Relaxed structures from a DFT study of these cases:
- cleavage on the (101) plane of Pt2Si (I4/mmm)
- the (101) surface of Pt2Si (I4/mmm); cut between atomic planes 1.64 Å apart, with Pt outermost on both sides

They can include metastable forms, forms that only their symmetry keeps from distorting, and reference structures, such as a clean host or a free molecule. Many lattices were held, and may come from another functional. Learned potentials proposed many of the starting structures, and made any amorphous part.

A slab (10 Pt and 5 Si atoms), relaxed in r2SCAN with the first 3 atoms held:
15
Lattice="3.943 0 0 1.9715 3.5726 0 0 0 27.3" pbc="T T F"
Pt 1.97 0.623 12.827
Si 1.97 2.954 13.649
Pt 3.942 1.711 14.471
Pt 1.962 3.122 6.502
Si 3.935 1.91 7.017
Pt 1.963 0.747 7.941
Pt 3.936 1.95 9.532
Si 1.965 0.735 10.371
Pt 1.966 3.086 11.18
Pt 1.975 2.821 16.118
Si 3.947 1.6 16.926
Pt 1.976 0.385 17.765
Pt 3.949 1.588 19.357
Si 1.978 0.425 20.28
Pt 1.978 2.786 20.795
